Relaxed crystal structures

CdGaAsO (P63mc), relaxed in r2SCAN+rVV10:
{"group": "P6_3mc", "cell": {"a": 3.799, "c": 11.329}, "sites": [["Cd", "2b", "1/3", "2/3", 0], ["Ga", "2a", 0, 0, 0.2309], ["As", "2b", "1/3", "2/3", 0.3197], ["O", "2a", 0, 0, 0.0663]]}

CdGaAsO (Pca21), relaxed in r2SCAN+rVV10:
{"group": "Pca2_1", "cell": {"a": 5.631, "b": 9.591, "c": 5.377}, "sites": [["Cd", "4a", 0.4898, 0.3537, 0.465], ["Ga", "4a", -0.0818, 0.0895, 0.4439], ["As", "4a", -0.0051, 0.3326, 0.4657], ["O", "4a", 0.1378, -0.027, 0.6108]]}

ZnGaAsO (Pca21), no spin, relaxed in r2SCAN+rVV10:
{"group": "Pca2_1", "cell": {"a": 6.038, "b": 8.886, "c": 5.361}, "sites": [["Zn", "4a", 0.2493, 0.5203, 0.465], ["Ga", "4a", 0.0972, 0.086, 0.2855], ["As", "4a", 0.021, 0.3431, 0.2183], ["O", "4a", 0.1338, 0.025, 0.6238]]}

CdGaAsO (P2), relaxed in r2SCAN+rVV10:
{"group": "P2", "cell": {"a": 25.707, "b": 6.042, "c": 5.842, "beta": 88.73}, "sites": [["Ga", "2e", 0.0467, 0, 0.7478], ["Ga", "2e", 0.0448, 0.4947, 0.741], ["Ga", "2e", 0.0729, 0.2511, 0.2397], ["Ga", "2e", 0.0665, 0.7451, 0.2387], ["O", "2e", 0.0793, -0.0053, 0.0287], ["O", "2e", 0.0754, 0.5, 0.0241], ["O", "2e", 0.0823, -0.0076, 0.4633], ["O", "2e", 0.0777, 0.5014, 0.4557], ["O", "2e", -0.0039, 0.2433, 0.2551], ["O", "2e", -0.0063, 0.7513, 0.2545], ["Cd", "2e", 0.1772, -0.043, 0.4792], ["As", "2e", 0.1854, 0.2805, 0.2082], ["As", "2e", 0.184, 0.6388, 0.7646], ["Ga", "2e", 0.243, 0.4639, 0.4792], ["Cd", "2e", 0.2321, 0.0009, -0.0675], ["Cd", "2e", 0.2733, 0.5464, -0.0274], ["As", "2e", 0.314, 0.2075, 0.7209], ["As", "2e", 0.3271, 0.6331, 0.3452], ["Cd", "2e", 0.392, -0.0478, 0.5592], ["Cd", "2e", 0.39, 0.4356, 0.0236], ["Cd", "2e", 0.3406, 0.002, 0.1113], ["As", "2e", 0.4479, 0.1582, 0.2489], ["As", "2e", 0.4477, 0.666, 0.7583], ["Ga", "1c", 0.5, -0.0956, 0], ["Ga", "1d", 0.5, 0.4216, 0.5]]}

CdGaAsO (P63), relaxed in r2SCAN+rVV10:
{"group": "P6_3", "cell": {"a": 10.827, "c": 4.79}, "sites": [["Ga", "6c", 0.1976, 0.0413, 0], ["O", "6c", 0.1674, 0.0371, 0.3903], ["As", "6c", 0.4449, 0.1516, -0.0744], ["Cd", "6c", 0.4099, 0.0133, 0.4355]]}

CdGaAsO (P1), relaxed in r2SCAN+rVV10:
{"group": "P1", "cell": {"a": 7.995, "b": 9.468, "c": 7.772, "alpha": 89.26, "beta": 93.34, "gamma": 90.11}, "sites": [["Ga", "1a", 0.181, 0.089, 0.263], ["Ga", "1a", 0.674, 0.0815, 0.7651], ["Ga", "1a", 0.7691, 0.0854, 0.1784], ["Ga", "1a", 0.2578, 0.0892, 0.6819], ["Ga", "1a", 0.5152, 0.9118, 0.4339], ["Ga", "1a", 0.0113, 0.9081, 0.9319], ["Ga", "1a", 0.4235, 0.9092, 0.0198], ["Ga", "1a", 0.9312, 0.9121, 0.5136], ["O", "1a", 0.3725, 0.9716, 0.2428], ["O", "1a", 0.8709, 0.9734, 0.7364], ["O", "1a", 0.9891, 0.0231, 0.127], ["O", "1a", 0.4777, 0.023, 0.6287], ["O", "1a", 0.6218, 0.0186, 0.9911], ["O", "1a", 0.1201, 0.0305, 0.4859], ["O", "1a", 0.2306, 0.971, 0.8773], ["O", "1a", 0.736, 0.9755, 0.3784], ["As", "1a", 0.2699, 0.3266, 0.2186], ["As", "1a", 0.7768, 0.3341, 0.2085], ["As", "1a", 0.6969, 0.3301, 0.7327], ["As", "1a", 0.2029, 0.3341, 0.7217], ["As", "1a", 0.5194, 0.6645, 0.4851], ["As", "1a", 0.0121, 0.6697, 0.4965], ["As", "1a", 0.9427, 0.6693, 0.9987], ["As", "1a", 0.4354, 0.6601, 1.0084], ["Cd", "1a", 0.4865, 0.3537, 0.9811], ["Cd", "1a", 0.9582, 0.3601, 0.4918], ["Cd", "1a", 0.4833, 0.3519, 0.4735], ["Cd", "1a", 0.9968, 0.3684, 0.9701], ["Cd", "1a", 0.7213, 0.6423, 0.2292], ["Cd", "1a", 0.2619, 0.6397, 0.7195], ["Cd", "1a", 0.7403, 0.6409, 0.736], ["Cd", "1a", 0.2112, 0.6272, 0.242]]}

CdGaAsO (P1), no spin, relaxed in r2SCAN+rVV10:
{"group": "P1", "cell": {"a": 7.887, "b": 9.472, "c": 7.865, "alpha": 90, "beta": 93.38, "gamma": 90.11}, "sites": [["Ga", "1a", 0.181, 0.089, 0.263], ["Ga", "1a", 0.6766, 0.0877, 0.7623], ["Ga", "1a", 0.7673, 0.0854, 0.1772], ["Ga", "1a", 0.2614, 0.0928, 0.6766], ["Ga", "1a", 0.5111, 0.9114, 0.4313], ["Ga", "1a", 0.0185, 0.9139, 0.9225], ["Ga", "1a", 0.4285, 0.9119, 0.0163], ["Ga", "1a", 0.9283, 0.9117, 0.508], ["O", "1a", 0.3726, 0.9715, 0.2381], ["O", "1a", 0.8727, 0.9758, 0.7303], ["O", "1a", 0.9894, 0.0227, 0.1212], ["O", "1a", 0.4819, 0.0307, 0.6212], ["O", "1a", 0.6259, 0.0219, 0.9854], ["O", "1a", 0.1222, 0.0277, 0.4833], ["O", "1a", 0.2403, 0.978, 0.8731], ["O", "1a", 0.732, 0.9747, 0.3724], ["As", "1a", 0.2664, 0.3289, 0.2304], ["As", "1a", 0.7712, 0.3331, 0.2216], ["As", "1a", 0.6961, 0.3367, 0.7441], ["As", "1a", 0.1987, 0.3329, 0.7341], ["As", "1a", 0.4906, 0.6695, 0.5104], ["As", "1a", 0.9785, 0.6696, 0.4448], ["As", "1a", 1.0026, 0.6649, 0.9365], ["As", "1a", 0.4666, 0.6641, 0.0159], ["Cd", "1a", 0.4734, 0.3517, 0.9825], ["Cd", "1a", 0.9631, 0.3662, 0.4972], ["Cd", "1a", 0.5024, 0.3625, 0.4675], ["Cd", "1a", 0.9886, 0.3546, 0.9795], ["Cd", "1a", 0.732, 0.6459, 0.2199], ["Cd", "1a", 0.2406, 0.6367, 0.7141], ["Cd", "1a", 0.7199, 0.6523, 0.7556], ["Cd", "1a", 0.2189, 0.6346, 0.232]]}

CdGaAsO (P21/c), relaxed in r2SCAN+rVV10:
{"group": "P2_1/c", "cell": {"a": 9.674, "b": 5.49, "c": 5.652, "beta": 94.43}, "sites": [["Ga", "4e", 0.0989, 0.0781, 0.1823], ["O", "4e", 0.0298, 0.1808, -0.1274], ["As", "4e", 0.337, 0.0017, 0.2864], ["Cd", "4e", 0.3618, 0.5049, 0.2852]]}

CdGaAsO (P-3), relaxed in r2SCAN+rVV10:
{"group": "P-3", "cell": {"a": 7.757, "c": 9.821}, "sites": [["Ga", "6g", 0.5794, 0.6592, 0.0946], ["O", "6g", 0.5626, 0.8833, 0.0428], ["As", "6g", 0.6675, 0.6729, 0.3266], ["Cd", "6g", 0.3409, 0.3329, 0.3574]]}

CdGaAsO (P-1), relaxed in r2SCAN+rVV10:
{"group": "P-1", "cell": {"a": 9.612, "b": 8.113, "c": 7.867, "alpha": 88.48, "beta": 91.5, "gamma": 92.1}, "sites": [["Ga", "2i", 0.0938, 0.135, 0.046], ["Ga", "2i", 0.0951, 0.6291, 0.5483], ["Ga", "2i", 0.1, 0.5494, 0.1266], ["Ga", "2i", 0.097, 0.0425, 0.6277], ["O", "2i", 0.025, 0.0275, 0.8449], ["O", "2i", 0.0299, 0.5259, 0.3438], ["O", "2i", 0.0275, 0.3485, 0.0288], ["O", "2i", 0.0238, 0.8421, 0.5277], ["As", "2i", 0.3362, 0.1642, 0.1073], ["As", "2i", 0.336, 0.579, 0.601], ["As", "2i", 0.3322, 0.6615, 0.1109], ["As", "2i", 0.3399, 0.073, 0.605], ["Cd", "2i", 0.3709, 0.3962, 0.8734], ["Cd", "2i", 0.3593, 0.858, 0.3671], ["Cd", "2i", 0.3611, 0.3469, 0.3804], ["Cd", "2i", 0.3637, 0.8892, 0.8783]]}

CdGaAsO (R-3), relaxed in r2SCAN+rVV10:
{"group": "R-3", "cell": {"a": 7.745, "c": 29.53}, "sites": [["Ga", "18f", 0.5808, 0.6588, 0.0315], ["O", "18f", 0.5631, 0.8836, 0.0147], ["As", "18f", 0.6698, 0.6692, 0.1086], ["Cd", "18f", 0.3357, 0.3364, 0.1191]]}

CdGaAsO (R3), relaxed in r2SCAN+rVV10:
{"group": "R3", "cell": {"a": 18.148, "c": 4.783}, "sites": [["Cd", "9b", 0.0098, 0.4402, 0], ["Cd", "9b", 0.1057, 0.7557, 0.9659], ["Ga", "9b", 0.0268, 0.908, 0.6727], ["Ga", "9b", 0.1179, 0.0267, 0.1771], ["As", "9b", 0.0567, 0.8009, 0.5124], ["As", "9b", 0.1294, 0.4065, 0.8166], ["O", "9b", 0.0228, 0.9219, 0.0597], ["O", "9b", 0.1003, 0.0226, 0.5661]]}
